Relaxed structures from a DFT study of the Ga vacancy at the Ga core of the 90° Shockley partial in GaAs (F-43m)

They can include metastable forms and reference structures, such as a clean host or a free molecule. Learned potentials proposed many of the starting structures, and made any amorphous part.

The defect in the dipole's cell (As288Ga287, charge -3), relaxed in r2SCAN:
575
Lattice="19.6274 -19.6999 0.0151 21.968 19.6999 -0.0305 0 0 16.0337" pbc="T T T"
As 20.448 -16.825 0.027
Ga 22.742 -15.998 0.022
As 15.683 -13.529 0.019
As 22.636 -13.539 0.012
Ga 18.006 -12.709 0.018
As 10.98 -10.245 0.026
As 17.973 -10.248 0.013
Ga 20.295 -9.433 0.007
As 20.326 -6.974 0.006
Ga 22.645 -6.152 -0.002
Ga 29.514 -6.204 0.007
Ga 8.599 -6.101 0.022
Ga 15.704 -6.122 0.004
As 36.228 -3.79 -0.011
As 15.828 -3.668 0
As 22.763 -3.692 -0.006
As 29.566 -3.744 -0.006
As 8.514 -3.644 0.023
Ga 3.815 -2.867 0.027
Ga 18.186 -2.853 -0.001
As 18.518 -0.414 0.002
As 35.451 2.827 0.014
As 7.672 2.885 -0.008
As 21.118 2.876 -0.005
Ga 23.45 3.705 -0.012
Ga 37.763 3.711 0.002
As 30.601 6.105 0.022
As 16.676 6.17 0.02
As 23.57 6.162 -0.005
Ga 18.955 6.979 -0.002
Ga 25.9 6.974 -0.002
Ga 32.939 6.964 0.003
As 12.142 9.375 -0.015
As 19.009 9.432 0.002
As 25.942 9.437 -0.002
Ga 14.423 10.196 0.026
Ga 21.302 10.256 -0.004
Ga 28.269 10.265 0.009
As 21.277 12.713 -0.003
As 28.249 12.731 -0.003
Ga 16.684 13.466 -0.008
Ga 23.578 13.539 -0.005
As 23.478 15.995 -0.007
Ga 18.85 16.799 -0.009
As 3.475 -0.415 0.099
Ga 1.142 0.416 0.055
Ga 7.939 0.408 0.069
Ga 30.592 3.615 0.063
Ga 12.227 6.923 0.083
As 14.403 12.641 0.053
Ga 31.879 -3.015 0.183
As 14.17 3.155 0.194
Ga 13.93 0.75 0.286
As 32.439 -0.624 0.678
Ga 11.7 0.64 1.339
As 34.712 -0.608 1.766
Ga 12.181 -6.03 1.948
As 12.247 -3.551 1.86
As 28.772 -0.472 1.914
Ga 24.316 0.426 1.923
As 11.046 2.95 1.888
Ga 8.735 6.989 1.941
As 16.988 -16.816 2.028
Ga 19.295 -15.987 2.029
As 19.176 -13.533 2.02
As 26.063 -13.506 1.988
Ga 14.472 -12.741 2.023
Ga 21.485 -12.718 2.014
As 14.467 -10.257 2.015
As 21.445 -10.261 2.008
As 28.32 -10.27 1.983
Ga 30.637 -9.522 1.993
Ga 9.816 -9.379 2.033
Ga 16.803 -9.427 2.018
Ga 23.75 -9.437 2.005
As 30.608 -7.089 1.996
As 16.84 -6.959 2.021
As 23.772 -6.983 2.001
As 9.831 -6.888 2.022
Ga 26.079 -6.177 1.992
Ga 19.178 -6.146 2.011
As 5.031 -3.669 2.037
As 19.302 -3.687 2.013
As 26.165 -3.718 1.985
Ga 35.105 -3.029 2.009
Ga 21.638 -2.854 1.994
Ga 28.471 -2.933 1.992
Ga 14.688 -2.761 1.981
As 21.962 -0.406 1.978
Ga 17.474 0.44 2.028
Ga 39.275 0.428 1.999
As 4.263 2.871 2.01
As 17.653 2.889 1.989
As 24.626 2.874 1.978
Ga 34.155 3.57 2.012
Ga 19.957 3.693 1.996
Ga 27.002 3.665 1.986
Ga 6.524 3.753 1.965
As 13.243 5.862 1.999
As 27.083 6.138 1.994
As 34.101 6.076 2
As 20.104 6.151 1.997
Ga 15.414 6.916 2.001
Ga 29.432 6.947 2.032
Ga 22.409 6.978 1.999
As 15.559 9.376 2.016
As 22.461 9.439 2.001
As 29.461 9.436 2.012
Ga 17.837 10.22 2.006
Ga 24.775 10.267 2.002
As 17.819 12.678 2.009
As 24.759 12.729 2.002
Ga 20.102 13.516 2.001
Ga 27.077 13.57 2.007
As 20 15.973 1.997
Ga 22.28 16.812 1.993
As 21.964 19.272 2.003
Ga 32.892 -6.308 2.099
Ga 7.353 -2.785 2.073
As 15.186 -0.359 2.084
Ga 4.675 0.423 2.082
As 31.704 2.77 2.117
As 32.855 -3.877 2.208
As 7.053 -0.333 2.213
Ga 31.025 0.385 2.391
As 11.798 -0.346 3.665
As 14.102 2.956 3.744
Ga 11.205 -2.716 3.92
As 38.074 -0.429 3.941
Ga 27.646 0.395 3.889
Ga 35.684 0.405 3.933
Ga 9.939 3.825 3.911
As 9.893 6.253 3.939
Ga 12.232 6.979 3.878
As 20.45 -16.826 4.03
Ga 22.746 -15.999 4.028
As 15.676 -13.543 4.024
As 22.628 -13.547 4.018
Ga 18.001 -12.719 4.021
Ga 24.925 -12.73 4.006
As 10.981 -10.257 4.03
As 17.973 -10.259 4.016
As 24.873 -10.281 4.005
Ga 27.174 -9.488 3.988
Ga 13.305 -9.378 4.01
Ga 20.294 -9.442 4.012
As 27.16 -7.051 3.996
As 20.327 -6.984 4.008
As 13.325 -6.89 3.987
Ga 29.471 -6.341 3.999
Ga 22.641 -6.155 4.001
Ga 15.682 -6.093 4.022
Ga 8.675 -5.992 4.033
As 29.457 -3.924 3.98
As 36.221 -3.758 4.045
As 22.756 -3.699 3.994
As 15.777 -3.63 4.027
As 8.707 -3.487 4.038
Ga 3.784 -2.878 4.028
Ga 25.069 -2.877 3.984
Ga 18.158 -2.834 4.014
As 3.451 -0.422 4.028
As 25.342 -0.422 3.961
Ga 1.13 0.416 4.014
Ga 20.854 0.424 4.017
As 28.145 2.825 4.012
As 21.13 2.875 3.989
As 35.414 2.855 4.006
As 7.631 3.006 3.98
Ga 16.419 3.641 3.98
Ga 23.463 3.698 3.986
Ga 37.752 3.696 3.992
As 16.639 6.113 3.982
As 23.584 6.161 3.994
Ga 18.926 6.942 3.995
Ga 32.939 6.948 4.013
Ga 25.915 6.982 3.997
As 12.135 9.419 3.999
As 18.992 9.404 4.004
As 25.965 9.454 4
Ga 14.433 10.186 4.018
Ga 21.286 10.242 4.004
Ga 28.296 10.301 4.01
As 21.262 12.701 4.005
As 28.307 12.786 4.004
Ga 16.678 13.489 4.019
Ga 23.563 13.528 4.002
As 23.455 15.984 3.998
Ga 18.84 16.816 3.994
As 18.51 -0.395 4.068
Ga 14.083 0.536 4.086
Ga 30.567 3.615 4.113
As 30.592 6.103 4.062
As 14.419 12.618 4.067
Ga 31.671 -3.049 4.205
Ga 8.103 0.613 4.295
As 31.144 -0.641 4.679
Ga 10.336 0.618 5.335
As 28.857 -0.631 5.741
As 10.972 2.931 5.912
Ga 13.305 3.668 5.891
Ga 8.733 6.993 5.946
As 16.96 -16.825 6.032
Ga 19.275 -16.001 6.031
As 19.164 -13.544 6.028
As 26.06 -13.508 6.023
Ga 14.507 -12.701 6.028
Ga 21.475 -12.729 6.023
As 21.434 -10.271 6.018
As 28.314 -10.266 5.996
As 14.485 -10.232 6.011
Ga 30.623 -9.498 6.01
Ga 9.816 -9.389 6.035
Ga 16.818 -9.42 6.019
Ga 23.739 -9.45 6.006
As 30.599 -7.065 6.028
As 16.854 -6.962 6.01
As 23.754 -6.999 6.007
As 9.829 -6.898 6.034
Ga 26.061 -6.209 6.001
Ga 19.189 -6.148 6.012
Ga 12.177 -6.041 6.013
As 26.119 -3.76 5.996
As 5.003 -3.698 6.022
As 19.315 -3.695 6.004
As 12.233 -3.559 6.01
Ga 28.419 -3.035 5.966
Ga 21.65 -2.862 6.002
Ga 35.055 -2.92 6.033
Ga 7.31 -2.805 6.017
As 34.748 -0.459 5.982
As 21.98 -0.416 6.008
Ga 24.297 0.435 5.987
Ga 39.237 0.415 5.966
As 4.257 2.876 6.015
As 17.654 2.873 5.976
As 24.611 2.881 5.997
Ga 19.973 3.681 5.989
Ga 26.971 3.692 5.992
Ga 34.231 3.685 6.048
Ga 6.531 3.751 6.008
As 13.245 6.141 5.96
As 20.102 6.143 5.995
As 27.073 6.156 6.008
As 34.153 6.152 6.017
Ga 15.535 6.935 5.992
Ga 22.412 6.968 5.997
Ga 29.418 6.971 6.044
As 15.565 9.39 6.026
As 22.459 9.429 6.003
As 29.455 9.45 6.022
Ga 17.849 10.222 6.007
Ga 24.773 10.252 6.004
As 17.825 12.675 6.017
As 24.748 12.713 6.003
Ga 20.103 13.529 6.007
Ga 27.063 13.547 6.001
As 19.998 15.989 6.003
Ga 22.281 16.825 6.001
As 21.971 19.285 5.984
Ga 32.893 -6.291 6.075
As 32.849 -3.861 6.146
Ga 14.646 -2.765 6.059
As 6.764 -0.396 6.097
Ga 4.485 0.411 6.062
Ga 17.316 0.432 6.074
As 31.897 2.834 6.122
As 14.932 -0.329 6.204
Ga 32.467 0.434 6.402
As 10.213 -0.379 7.644
Ga 10.821 -2.763 7.918
As 25.499 -0.423 7.926
Ga 27.894 0.407 7.879
Ga 9.892 3.771 7.917
As 20.441 -16.828 8.035
Ga 22.736 -16.002 8.029
As 15.68 -13.534 8.037
As 22.63 -13.545 8.026
Ga 18.003 -12.713 8.035
Ga 24.916 -12.691 8.013
As 10.981 -10.252 8.044
As 17.971 -10.251 8.028
As 24.878 -10.248 8.014
Ga 27.184 -9.454 7.998
Ga 13.315 -9.411 8.021
Ga 20.293 -9.436 8.024
As 20.325 -6.977 8.021
As 27.186 -7.01 8.009
As 13.356 -6.94 7.995
Ga 22.643 -6.155 8.015
Ga 29.488 -6.23 8.024
Ga 8.596 -6.109 8.038
Ga 15.708 -6.135 8.021
As 29.517 -3.787 8.009
As 36.204 -3.763 8.026
As 8.508 -3.654 8.038
As 15.835 -3.685 8.011
As 22.762 -3.694 8.011
Ga 3.811 -2.865 8.038
Ga 18.192 -2.863 8.015
Ga 25.082 -2.866 8
As 18.534 -0.422 8.013
As 38.199 -0.431 7.998
Ga 1.118 0.412 8.049
Ga 20.85 0.423 7.996
Ga 35.869 0.356 8.005
As 35.44 2.819 8.032
As 7.643 2.88 8.002
As 21.128 2.873 7.997
As 28.184 2.851 7.972
As 14.356 3.005 7.997
Ga 16.637 3.742 8.005
Ga 23.459 3.703 8
Ga 37.748 3.703 8.02
As 30.6 6.103 8.043
As 9.851 6.206 7.957
As 16.7 6.182 8.009
As 23.573 6.16 8.007
Ga 12.16 6.966 7.963
Ga 18.988 6.985 8.006
Ga 25.903 6.972 8.013
Ga 32.94 6.956 8.026
As 12.134 9.403 7.994
As 19.013 9.436 8.014
As 25.942 9.435 8.014
Ga 14.428 10.205 8.028
Ga 21.308 10.261 8.008
Ga 28.268 10.261 8.027
As 21.275 12.718 8.009
As 28.246 12.726 8.014
Ga 16.67 13.491 8.013
Ga 23.576 13.542 8.008
As 23.474 15.998 8.003
Ga 18.832 16.807 8.008
As 3.459 -0.414 8.102
Ga 7.923 0.401 8.08
Ga 30.59 3.613 8.088
As 14.395 12.648 8.074
Ga 31.802 -3.01 8.175
Ga 13.908 0.626 8.289
As 32.281 -0.657 8.572
Ga 11.663 0.617 9.325
As 12.247 -3.562 9.874
As 34.676 -0.518 9.933
Ga 24.324 0.423 9.942
As 10.976 2.936 9.909
As 16.985 -16.82 10.043
Ga 19.29 -15.991 10.043
As 19.175 -13.536 10.036
As 26.056 -13.507 10.005
Ga 14.471 -12.745 10.043
Ga 21.484 -12.721 10.03
As 14.468 -10.261 10.033
As 21.443 -10.264 10.026
As 28.313 -10.26 10
Ga 30.627 -9.511 10.011
Ga 16.805 -9.432 10.036
Ga 23.747 -9.44 10.022
As 30.61 -7.081 10.014
As 16.843 -6.966 10.04
As 23.767 -6.987 10.019
As 9.83 -6.892 10.038
Ga 19.18 -6.151 10.028
Ga 26.073 -6.18 10.012
Ga 12.182 -6.04 9.965
As 5.027 -3.668 10.05
As 19.307 -3.692 10.031
As 26.157 -3.723 10.009
Ga 21.643 -2.856 10.013
Ga 28.46 -2.938 10.013
Ga 35.103 -2.918 10.041
Ga 14.695 -2.802 9.997
As 28.749 -0.478 9.96
As 21.97 -0.408 9.997
Ga 17.504 0.413 10.045
Ga 39.285 0.421 10.01
As 4.247 2.871 10.022
As 17.717 2.869 10.013
As 24.629 2.872 9.996
Ga 34.17 3.556 10.044
Ga 20.014 3.696 10.013
Ga 27.005 3.663 10.004
Ga 6.505 3.751 9.98
Ga 13.222 3.822 9.976
As 27.084 6.136 10.012
As 34.103 6.066 10.023
As 13.267 6.241 10.011
As 20.12 6.154 10.013
Ga 8.721 7.007 9.958
Ga 15.573 6.976 10.019
Ga 22.424 6.983 10.014
As 15.575 9.418 10.033
As 22.465 9.444 10.016
As 29.461 9.432 10.031
Ga 17.861 10.242 10.02
Ga 24.779 10.27 10.017
As 17.824 12.694 10.02
As 24.758 12.732 10.016
Ga 20.108 13.526 10.015
Ga 27.077 13.571 10.022
As 20.002 15.979 10.007
Ga 22.281 16.815 10.005
As 21.974 19.274 10.012
Ga 9.816 -9.384 10.05
Ga 32.888 -6.265 10.114
Ga 7.35 -2.787 10.086
As 15.216 -0.399 10.086
Ga 4.662 0.423 10.09
As 31.715 2.751 10.131
Ga 29.434 6.942 10.053
As 32.858 -3.834 10.198
As 7.043 -0.334 10.226
Ga 31.023 0.363 10.372
As 11.766 -0.352 11.657
Ga 11.204 -2.734 11.937
Ga 27.632 0.4 11.92
Ga 35.832 0.402 11.91
Ga 9.878 3.804 11.944
As 20.448 -16.825 12.048
Ga 22.744 -15.999 12.048
As 15.687 -13.537 12.042
As 22.629 -13.547 12.036
Ga 18.008 -12.715 12.039
Ga 24.924 -12.727 12.027
As 10.981 -10.259 12.048
As 17.977 -10.257 12.036
As 24.873 -10.279 12.023
Ga 27.173 -9.482 12.012
Ga 13.305 -9.38 12.028
Ga 20.297 -9.44 12.03
As 20.329 -6.984 12.028
As 27.162 -7.047 12.015
As 13.325 -6.892 12.006
Ga 29.474 -6.335 12.018
Ga 22.642 -6.155 12.022
Ga 15.684 -6.101 12.041
Ga 8.674 -5.992 12.049
As 29.466 -3.918 11.999
As 36.236 -3.752 12.038
As 22.757 -3.699 12.017
Ga 3.787 -2.876 12.044
Ga 25.07 -2.878 12.01
Ga 18.162 -2.842 12.032
As 3.458 -0.42 12.045
As 25.334 -0.423 11.99
As 38.187 -0.426 12.009
Ga 1.14 0.418 12.027
Ga 20.864 0.423 12.034
As 28.146 2.825 12.033
As 35.441 2.849 12.038
As 14.283 2.875 11.963
As 21.142 2.875 12.02
As 7.589 2.999 12.008
Ga 16.576 3.676 12.013
Ga 23.474 3.7 12.007
Ga 37.761 3.704 12.014
As 16.671 6.137 12.027
As 9.858 6.237 11.956
As 23.587 6.164 12.014
Ga 32.941 6.946 12.029
Ga 12.159 7.007 12.035
Ga 18.965 6.956 12.019
Ga 25.917 6.985 12.014
As 12.132 9.44 12.021
As 19.002 9.413 12.02
As 25.965 9.457 12.017
Ga 14.439 10.2 12.048
Ga 21.297 10.248 12.021
Ga 28.296 10.303 12.027
As 21.267 12.705 12.019
As 28.306 12.788 12.02
Ga 16.684 13.499 12.032
Ga 23.567 13.532 12.018
As 23.457 15.987 12.012
Ga 18.861 16.818 12.016
As 15.781 -3.638 12.051
As 8.705 -3.487 12.053
As 18.52 -0.402 12.092
Ga 14.07 0.409 12.074
Ga 30.578 3.594 12.126
As 30.597 6.089 12.082
As 14.419 12.635 12.075
Ga 31.683 -3.039 12.209
Ga 8.094 0.61 12.313
As 31.178 -0.634 12.719
Ga 10.331 0.624 13.356
As 28.874 -0.617 13.759
As 34.831 -0.462 13.946
As 10.977 2.937 13.91
As 19.171 -13.538 14.047
As 26.061 -13.504 14.044
Ga 14.511 -12.698 14.043
Ga 21.481 -12.724 14.043
As 21.439 -10.267 14.037
As 28.319 -10.262 14.015
As 14.486 -10.229 14.029
Ga 16.819 -9.418 14.037
Ga 23.744 -9.445 14.027
As 30.61 -7.059 14.045
As 16.855 -6.959 14.032
As 23.761 -6.994 14.027
Ga 26.068 -6.203 14.021
Ga 19.189 -6.147 14.031
Ga 12.178 -6.036 14.03
As 26.135 -3.754 14.018
As 5.004 -3.696 14.04
As 19.313 -3.694 14.026
As 12.236 -3.552 14.03
Ga 28.437 -3.019 13.983
Ga 21.647 -2.861 14.022
Ga 35.09 -2.928 14.03
Ga 7.312 -2.803 14.038
As 21.973 -0.414 14.033
Ga 24.286 0.439 14.008
Ga 39.321 0.424 13.999
As 4.254 2.877 14.042
As 17.661 2.876 14.042
As 24.611 2.884 14.021
Ga 13.314 3.668 14.046
Ga 19.977 3.685 14.021
Ga 26.97 3.698 14.008
Ga 6.527 3.755 14.045
As 13.247 6.142 14.021
As 20.105 6.147 14.027
As 27.072 6.161 14.026
As 34.156 6.157 14.035
Ga 15.537 6.941 14.045
Ga 8.735 6.995 13.99
Ga 22.414 6.97 14.019
As 15.566 9.395 14.048
As 22.46 9.432 14.023
As 29.455 9.45 14.038
Ga 17.853 10.219 14.028
Ga 24.774 10.255 14.022
As 17.834 12.67 14.024
As 24.749 12.715 14.02
Ga 20.112 13.524 14.026
Ga 27.064 13.55 14.018
As 20.014 15.981 14.021
Ga 22.295 16.822 14.023
As 22.028 19.286 14.022
As 16.975 -16.822 14.055
Ga 19.284 -15.995 14.054
Ga 30.629 -9.497 14.054
Ga 9.816 -9.385 14.051
As 9.83 -6.894 14.05
Ga 32.904 -6.282 14.095
Ga 14.649 -2.749 14.076
As 6.769 -0.394 14.123
Ga 4.488 0.413 14.085
Ga 17.313 0.435 14.086
As 31.919 2.818 14.148
Ga 34.25 3.691 14.055
Ga 29.419 6.97 14.057
As 32.874 -3.846 14.155
As 14.926 -0.304 14.235
Ga 32.584 0.43 14.417
As 10.236 -0.355 15.672
Ga 10.829 -2.746 15.94
As 25.493 -0.419 15.942
Ga 27.886 0.414 15.882
Ga 35.935 0.384 15.926
Ga 9.937 3.78 15.95
Ga 24.923 -12.683 16.036
As 24.889 -10.238 16.032
Ga 13.315 -9.405 16.037
Ga 27.199 -9.444 16.022
As 27.208 -6.993 16.026
As 13.356 -6.933 16.013
Ga 25.083 -2.863 16.014
As 38.24 -0.433 16.008
Ga 20.834 0.427 16.015
As 28.183 2.856 15.986
Ga 16.483 3.722 16.019
As 9.883 6.214 15.974
